Relaxed structures: amorphous Hf55Al31Ti14 oxide

A learned potential made each cell by melting and quenching, and DFT then relaxed it at 0 K.

A cell of the glass, with its volume free (Al10Hf19O63Ti5), relaxed in r2SCAN+rVV10:
97
Lattice="10.2266 0 0 0 10.2266 0 0 0 10.2266" pbc="T T T"
O 5.842 8.39 0.234
O 1.415 3.346 0.254
Hf 5.672 3.637 0.473
O 3.062 8.136 0.518
Hf 8.952 2.219 0.574
O 8.233 7.908 0.603
O 7.767 0.406 0.699
O 3.997 2.572 0.843
O 0.26 0.973 0.936
O 4.504 5.709 0.857
Al 4.433 9.262 1.007
O 1.689 5.762 1.224
O 7.204 2.627 1.602
Hf 6.393 6.727 1.569
O 2.544 0.523 1.714
Ti 3.33 6.664 1.716
O 0.26 8.517 1.772
O 5.134 0.374 1.931
O 9.537 3.606 1.985
Hf 1.322 4.054 2.228
O 6.007 4.604 2.403
O 8.181 6.182 2.379
O 4.609 7.981 2.397
Ti 0.869 0.054 2.461
Al 3.915 1.666 2.479
Ti 8.772 8.05 2.71
Hf 6.955 0.778 2.766
O 6.982 8.625 2.795
O 3.009 3.22 3.11
Hf 7.907 4.124 3.165
O 8.976 10.194 3.161
O 3.301 5.855 3.446
O 0.762 1.717 3.484
O 5.368 2.317 3.557
O 6.011 6.506 3.955
O 8.014 2.169 4.054
O 0.999 4.389 4.101
Hf 4.763 4.44 4.081
Al 5.613 8.285 4.12
O 3.349 0.938 4.193
O 1.13 9.283 4.159
O 9.129 7.542 4.363
O 6.049 0.026 4.562
O 8.786 5.051 4.665
Hf 9.573 1.192 4.858
O 3.891 8.208 4.888
Hf 1.98 2.701 4.966
Al 3.065 6.646 5.03
Al 4.904 1.41 5.129
O 6.467 4.316 5.13
O 1.345 6.733 5.381
Al 0.232 8.175 5.392
Hf 2.715 9.733 5.491
O 4.01 2.96 5.643
Hf 7.419 6.324 5.619
O 6.716 8.228 5.689
O 10.097 2.958 5.828
Hf 0.177 5.066 5.902
O 4.189 5.646 5.915
O 9.276 9.519 5.913
O 1.303 1.003 6.051
O 2.024 4.123 6.382
Hf 7.205 10.025 6.4
O 6.182 1.718 6.488
O 4.194 0.298 6.582
Al 6.485 3.447 6.672
O 9.115 6.514 6.844
O 1.43 8.81 6.821
O 8.721 1.251 7.01
O 8.059 3.959 7.119
Al 3.456 3.72 7.331
O 6.586 6.18 7.511
Hf 0.164 0.037 7.65
Al 4.769 5.923 7.64
Al 9.454 2.865 7.654
O 5.203 4.054 7.72
O 0.123 4.507 7.945
O 4.122 7.575 8.001
O 6.476 9.859 8.231
Hf 4.944 1.131 8.349
O 3.184 2.229 8.363
O 3.19 5.111 8.508
O 0.368 1.778 8.649
Hf 8.249 5.371 8.628
O 9.042 9.109 8.759
Ti 2.869 8.425 8.883
O 1.529 7.168 8.986
O 8.671 3.41 9.342
O 1.364 9.734 9.287
O 6.168 2.254 9.375
Hf 1.389 5.136 9.375
O 3.896 10.187 9.63
O 9.732 6.094 9.829
Ti 7.354 9.259 9.851
Hf 2.109 1.45 10.003
Hf 10.197 8.037 10.059
O 6.843 5.349 10.165

A cell of the glass, with its volume free (Al12Hf19O66Ti5), relaxed in r2SCAN+rVV10:
102
Lattice="10.5902 0 0 0 10.5902 0 0 0 10.5902" pbc="T T T"
Hf 0.631 3.731 0.123
Al 1.764 0.985 0.467
O 3.42 0.325 0.583
O 7.378 3.129 0.841
Ti 5.099 0.928 1.109
O 1.161 9.906 1.128
O 8.724 0.63 1.223
Al 9.204 5.79 1.202
O 2.116 7.067 1.19
O 0.654 1.976 1.4
Hf 8.002 9.142 1.447
O 5.514 5.04 1.46
O 2.135 4.267 1.564
Hf 2.943 8.938 1.558
O 10.198 4.379 1.689
Hf 3.596 5.709 1.67
O 9.012 7.441 1.905
O 6.177 10.227 1.874
O 5.089 2.416 1.998
O 8.022 5.172 2.46
Hf 6.546 3.705 2.829
O 4.394 7.771 2.773
Hf 9.85 1.474 2.894
O 6.99 8.233 3.126
O 3.815 10.218 3.056
Al 5.51 9.287 3.224
Hf 0.938 4.644 3.283
O 7.99 2.309 3.352
O 2.761 5.719 3.474
O 1.921 8.509 3.454
O 10.457 6.236 3.66
Hf 8.001 6.638 3.781
O 0.927 0.967 4.035
O 10.434 3.066 4.037
O 8.886 10.523 3.962
O 6.241 5.352 4.113
Al 0.486 7.779 4.333
O 5.753 2.653 4.574
Hf 3.49 7.27 4.599
Hf 2.418 10.346 4.559
O 6.017 10.303 4.653
Hf 7.376 1.273 4.973
O 9.35 7.951 4.992
Al 1.105 2.389 5.237
O 1.57 4.126 5.267
O 0.669 9.402 5.378
O 2.895 1.66 5.455
O 5.532 7.477 5.52
O 1.628 7.073 5.57
Al 9.387 9.738 5.638
Al 5.589 5.706 5.707
O 3.622 9.101 5.654
O 3.822 5.674 5.78
O 7.962 6.002 5.936
O 8.202 3.006 6.036
Hf 4.548 2.603 6.169
O 8.963 0.773 6.262
Hf 5.63 9.271 6.371
O 7.646 9.07 6.528
Al 9.029 7.329 6.706
O 5.849 4.316 6.768
Hf 1.961 5.352 6.817
O 5.973 1.25 6.864
O 0.687 2.072 7.037
Ti 7.726 4.392 6.97
Hf 1.26 8.416 7.236
O 3.281 3.834 7.319
O 0.026 6.501 7.413
O 9.856 8.997 7.383
O 2.196 10.225 7.374
Hf 9.245 2.128 7.767
O 9.303 4.384 7.933
O 2.684 6.995 7.894
Ti 2.052 1.19 8.095
O 3.924 1.661 8.163
O 8.347 7.142 8.344
O 5.805 9.072 8.352
Al 5.801 1.865 8.648
O 7.338 2.951 8.588
Hf 7.982 9.143 8.699
O 8.401 0.595 8.84
O 1.555 4.692 8.858
Al 9.481 5.887 8.938
Ti 3.358 3.71 9.15
O 5.791 6.286 9.251
O 1.152 8.393 9.3
O 0.946 0.482 9.478
O 5.111 3.335 9.535
Al 5.439 7.93 9.681
O 9.733 2.608 9.821
Hf 1.996 6.621 9.784
O 2.232 2.473 9.979
O 6.2 1.023 10.163
O 3.53 5.275 10.224
Al 0.31 9.576 10.205
Hf 6.404 4.752 10.265
O 8.296 5.438 10.295
O 0.063 5.923 10.337
O 9.27 9.111 10.329
Ti 8.125 1.787 10.493
O 3.939 8.133 10.531
O 6.904 8.538 10.504

A cell of the glass, with its volume free (Al10Hf19O63Ti5), relaxed in r2SCAN+rVV10:
97
Lattice="10.5139 0 0 0 10.5139 0 0 0 10.5139" pbc="T T T"
Al 7.722 5.887 0.046
O 6.082 6.718 0.048
Hf 6.323 0.506 0.111
O 2.953 6.97 0.081
O 8.741 7.358 0.17
Hf 4.767 8.155 0.219
O 2.548 9.507 0.232
O 0.449 1.354 0.346
O 2.2 2.978 0.33
O 6.82 4.4 0.459
Hf 0.121 3.414 0.721
Al 10.379 6.376 0.654
O 9.285 4.994 0.765
O 3.907 4.657 0.863
O 1.294 5.254 1.008
O 8.758 2.444 1.291
O 7.9 9.526 1.269
O 5.278 9.691 1.474
O 0.55 7.646 1.693
Ti 10.02 9.191 1.688
Hf 5.555 5.295 1.797
O 3.031 1.218 1.923
O 6.328 1.467 1.945
O 4.511 7.094 2.068
Hf 2.486 6.974 2.162
Hf 2.833 3.478 2.264
O 7.223 6.556 2.386
O 0.51 10.388 2.404
Al 7.441 8.291 2.485
O 0.816 3.165 2.731
Hf 7.862 2.372 3.041
O 2.672 8.838 3.093
Ti 2.219 0.012 3.208
O 4.645 4.128 3.19
O 7.113 4.111 3.171
O 9.063 8.442 3.18
Hf 5.578 0.12 3.298
O 2.505 5.406 3.31
O 6.386 8.857 3.833
Al 7.562 5.588 3.905
O 3.998 0.528 4.332
O 2.864 2.834 4.304
O 9.325 2.19 4.382
O 9.166 5.802 4.394
O 6.952 1.16 4.482
Al 9.557 7.465 4.572
O 1.26 0.604 4.741
Hf 0.854 2.799 4.888
Hf 3.721 4.765 4.876
O 6.209 6.158 4.871
O 0.695 7.694 4.957
Al 6.504 7.816 5.296
O 1.639 4.618 5.653
O 8.257 8.128 5.672
O 3.497 6.596 5.797
Ti 3.74 1.702 5.883
Hf 8.295 1.598 6.124
O 4.606 3.462 6.087
Hf 1.428 6.532 6.343
O 2.115 1.979 6.589
O 10.13 2.687 6.594
O 5.543 8.278 6.674
O 3.416 10.292 6.736
Hf 1.389 10.453 6.699
O 9.705 0.077 6.818
Al 8.459 9.327 6.935
O 7.128 10.457 6.942
O 7.624 3.166 7.138
O 5.134 1.485 7.209
O 10.166 5.974 7.186
Ti 4.39 6.876 7.429
O 1.349 8.508 7.371
O 5.392 5.511 7.796
Hf 5.183 10.034 7.777
Hf 9.612 4.071 7.904
Hf 5.529 3.375 7.96
O 2.623 6.303 8.162
O 8.67 8.367 8.337
Al 9.438 6.831 8.569
O 1.323 0.421 8.71
O 4.019 8.384 8.716
O 3.802 3.575 8.842
O 8.334 5.464 8.888
O 0.699 4.185 9.167
Hf 1.917 8.247 9.302
O 9.243 2.718 9.423
Ti 10.052 0.743 9.502
O 8.21 0.333 9.639
O 4.483 0.519 9.635
O 6.445 2.294 9.611
O 0.406 6.927 9.553
O 6.342 9.206 9.57
Hf 2.586 4.855 9.751
Al 8.247 9.009 9.986
O 10.144 9.49 10.289
Hf 2.62 0.964 10.381
Al 7.803 3.066 10.428

A cell of the glass, with its volume free (Al10Hf19O63Ti5), relaxed in r2SCAN+rVV10:
97
Lattice="10.4847 0 0 0 10.4847 0 0 0 10.4847" pbc="T T T"
Ti 7.518 2.811 0.144
O 5.747 0.157 0.22
Hf 7.507 9.531 0.215
O 9.17 8.282 0.37
O 8.359 0.972 0.538
Hf 4.084 4.27 0.561
O 5.157 6.045 0.905
Al 0.358 8.264 0.871
O 1.204 9.765 0.875
O 0.577 1.786 1.025
O 5.978 3.076 1.036
O 9.128 3.383 1.01
O 2.143 3.901 1.051
O 3.689 9.201 1.445
Hf 2.175 0.791 1.84
Al 9.502 1.596 1.838
O 8.182 6.115 1.806
O 6.568 8.592 1.8
O 4.163 1.23 2.076
Ti 5.202 10.116 2.066
Hf 6.37 6.6 2.408
O 0.386 7.779 2.541
O 3.964 4.041 2.612
O 0.375 4.959 2.725
O 6.537 0.839 2.891
O 9.803 0.297 2.998
Al 2.119 3.995 2.961
Hf 8.908 4.512 2.96
Hf 5.426 2.651 3.081
O 6.629 4.549 3.169
O 1.796 2.283 3.349
O 8.804 2.524 3.277
Al 1.041 6.428 3.641
O 2.03 10.145 3.61
O 5.003 9.13 3.804
O 2.649 7.344 3.869
Hf 10.385 9.15 4.04
O 8.342 9.369 4.287
Hf 8.001 0.976 4.412
O 2.105 5.088 4.4
O 6.367 6.809 4.4
Ti 3.32 8.966 4.434
O 4.144 2.005 4.507
O 8.669 5.251 4.748
O 6.588 2.655 4.86
O 0.029 7.211 4.908
Hf 2.187 1.465 5.208
Hf 6.714 8.637 5.245
Hf 6.548 4.741 5.315
Al 3.184 6.15 5.412
O 6.37 0.112 5.588
O 4.635 5.153 5.657
O 0.729 9.977 5.725
O 3.528 10.396 5.872
O 3.574 7.897 6.008
O 0.733 2.382 6.087
Hf 5.141 1.638 6.218
O 8.656 1.265 6.285
Hf 9.388 6.328 6.434
O 8.272 8.078 6.413
O 3.284 2.5 6.772
O 7.701 5.024 6.952
O 5.732 3.378 7.101
O 2.653 5.708 7.092
O 5.946 8.238 7.152
O 0.066 5.009 7.345
Ti 0.786 9.307 7.448
Al 0.537 3.338 7.475
O 0.572 7.513 7.513
Hf 4.196 9.197 7.483
Hf 3.853 4.204 7.772
O 4.932 0.543 8.055
Al 7.482 8.113 8.069
Hf 8.743 1.038 8.17
Al 6.833 4.216 8.262
O 2.362 9.552 8.315
O 8.752 6.878 8.4
O 10.218 10.235 8.491
O 5.486 5.367 8.58
O 1.758 3.81 8.737
Hf 1.451 6.072 8.703
O 7.669 9.801 8.708
O 10.001 2.579 8.755
O 7.233 2.362 8.872
O 4.175 8.209 9.337
O 4.319 2.932 9.53
O 3.326 5.594 9.636
Al 4.594 1.169 9.681
Al 5.087 6.713 9.681
O 7.609 4.587 9.847
O 6.778 7.572 9.765
O 10.46 5.446 10.146
Hf 8.622 6.296 10.237
O 1.518 7.63 10.167
O 3.024 0.609 10.306
Ti 2.743 9.182 10.29
Hf 0.515 3.466 10.397

A cell of the glass, with its volume free (Al12Hf20O66Ti4), relaxed in r2SCAN+rVV10:
102
Lattice="10.5459 0 0 0 10.5459 0 0 0 10.5459" pbc="T T T"
O 5.476 4.975 0.317
Al 5.594 7.107 0.284
Ti 6.226 3.151 0.485
Hf 9.261 7.358 0.455
Ti 2.397 7.77 0.503
O 0.719 7.135 0.564
O 10.455 4.313 0.732
O 8.706 0.981 0.832
O 5.851 1.309 0.794
O 3.912 6.759 0.929
O 0.676 0.096 0.965
Hf 7.102 10.125 0.961
O 7.891 3.873 1.1
O 7.176 7.046 1.07
O 2.965 9.304 1.099
Al 2.435 0.39 1.166
O 8.828 9.141 1.439
O 2.649 3.795 1.512
Hf 4.306 5.012 2.097
O 5.335 3.237 2.276
O 9.286 6.377 2.29
Hf 9.852 0.486 2.442
Al 5.198 1.417 2.542
O 3.376 1.117 2.557
O 0.275 2.332 2.568
Hf 9.216 3.765 2.608
O 6.484 0.066 2.84
Ti 7.318 6.493 2.855
O 5.474 6.386 3.029
O 1.449 7.581 3.157
O 8.443 1.974 3.295
Hf 1.808 3.413 3.28
Al 0.1 6.533 3.392
O 0.306 4.745 3.629
O 2.995 5.039 3.642
O 7.793 4.872 3.748
O 7.417 7.956 3.858
O 1.384 0.274 4.041
O 3.808 9.423 4.143
O 9.355 10.029 4.121
O 5.138 1.335 4.438
Al 2.427 8.258 4.381
Ti 3.127 0.593 4.475
Hf 7.411 0.807 4.696
O 2.868 2.575 4.818
Hf 5.404 8.204 4.936
O 5.272 4.289 4.996
O 9.938 6.827 4.994
O 3.604 7.114 5.029
Al 5.1 2.633 5.626
Hf 3.605 5.22 5.577
O 6.85 9.575 5.616
O 9.16 3.783 5.699
Hf 7.218 4.61 5.737
O 6.357 6.635 5.697
Hf 0.099 10.482 5.681
Hf 8.238 7.9 5.807
O 1.68 8.912 5.847
O 8.948 1.067 5.924
O 6.847 2.524 5.911
O 1.734 4.479 6.159
O 0.672 1.864 6.268
Hf 10.374 5.294 6.334
O 3.125 0.71 6.558
Al 2.219 2.677 6.59
O 9.65 8.978 6.683
O 8.483 6.047 6.84
Al 9.652 2.465 6.859
O 4.689 8.737 6.862
O 4.108 3.188 7.003
O 3.593 5.976 7.46
Hf 2.842 9.365 7.52
O 6.459 4.796 7.716
O 0.615 6.742 7.717
O 7.381 8.076 7.786
O 5.821 0.86 7.89
O 10.057 3.996 7.984
Al 0.038 8.436 8.057
O 0.926 10.024 8.141
O 9.063 1.484 8.25
Al 7.333 6.346 8.281
O 2.164 2.616 8.366
Al 2.159 6.289 8.448
Al 7.34 1.401 8.544
Hf 5.93 9.333 8.466
Hf 3.9 1.569 8.654
Hf 4.751 4.891 8.794
O 3.954 10.131 8.98
O 5.681 6.747 9.106
O 2.505 7.897 9.113
O 7.565 10.409 9.436
O 7.359 2.872 9.49
O 9.732 8.721 9.532
O 4.843 3.039 9.607
O 2.572 5.019 9.557
O 8.555 5.923 9.582
Hf 9.883 0.325 9.8
Hf 9.152 3.881 9.832
O 0.032 2.227 9.987
Hf 1.689 3.288 10.28
O 2.812 1.555 10.482
O 5.788 8.891 10.512

A cell of the glass, with its volume free (Al10Hf19O63Ti5), relaxed in r2SCAN+rVV10:
97
Lattice="10.3823 0 0 0 10.3823 0 0 0 10.3823" pbc="T T T"
Al 6.064 5.941 0.224
Al 7.936 3.353 0.352
O 9.704 3.482 0.364
Hf 1.865 9.662 0.421
O 3.603 8.379 0.54
O 4.37 5.829 0.72
O 5.629 9.868 0.667
O 6.387 7.501 0.943
O 7.129 4.812 0.969
Al 6.654 0.798 1.233
O 9.632 7.044 1.186
Hf 0.949 4.371 1.3
Hf 8.129 8.399 1.507
O 1.964 6.187 1.607
O 8.209 0.041 1.651
O 2.855 0.569 1.816
Al 5.009 8.478 1.806
O 7.863 2.767 2.099
O 0.967 8.859 2.078
O 2.545 3.695 2.256
O 0.443 1.197 2.446
O 4.982 3.894 2.472
Hf 3.919 2.203 2.557
O 5.726 1.122 2.721
Hf 3.746 5.64 2.683
O 10.282 5.035 2.89
O 3.927 7.731 3.018
Hf 9.073 1.592 3.101
Hf 6.888 4.338 3.061
Hf 0.359 7.085 3.086
O 6.373 8.774 3.058
O 8.738 7.798 3.383
Hf 1.623 10.302 3.422
O 5.75 6.011 3.504
O 2.417 6.262 4.223
O 3.517 9.997 4.229
Ti 6.52 10.315 4.194
O 8.069 5.373 4.333
O 8.202 0.421 4.382
O 3.81 2.461 4.506
O 9.491 2.847 4.587
Hf 7.032 7.198 4.603
O 1.068 8.626 4.576
O 6.462 3.213 4.666
Al 9.733 4.734 4.676
O 1.535 1.152 5.025
O 1.103 4.125 4.993
Hf 3.226 8.109 5.039
O 10.347 6.435 5.177
O 6.957 8.993 5.542
Ti 4.997 3.529 5.602
O 5.597 0.601 5.654
O 4.908 7.367 5.77
Hf 3.544 0.9 5.918
O 3.872 4.999 5.944
Ti 1.952 5.432 5.929
Hf 0.55 2.506 6.13
Al 0.277 8.053 6.178
O 7.184 6.493 6.637
O 9.327 4.288 6.668
O 1.856 7.148 6.651
O 3.11 9.512 6.743
O 4.456 2.495 7
O 0.543 9.774 6.969
Al 6.487 10.005 6.965
O 6.137 4.152 7.19
O 9.117 8.305 7.154
O 2.232 1.626 7.422
O 1.455 4.06 7.393
Hf 5.016 6.17 7.411
Ti 7.873 4.926 7.502
O 7.728 0.728 7.642
O 10.034 2.003 7.879
Al 1.897 10.318 7.972
O 5.311 0.447 8.147
O 6.451 8.633 8.139
Al 7.847 7.51 8.205
Hf 9.399 10.13 8.246
Hf 6.149 2.273 8.411
Ti 3.029 3.198 8.621
O 3.52 5.078 8.585
O 9.058 6.075 8.648
O 4.05 7.485 8.589
Hf 10.265 3.821 8.78
O 7.973 3.615 8.884
O 6.485 6.118 8.921
Hf 4.801 9.248 9.293
O 3.073 10.259 9.282
O 0.589 0.099 9.469
O 4.546 2.778 9.537
O 1.266 7.952 9.703
O 8.747 8.486 9.656
O 0.845 5.494 9.847
O 1.724 3.16 9.861
Hf 2.78 6.545 9.94
Al 10.098 7.025 9.853
O 6.918 1.908 10.301
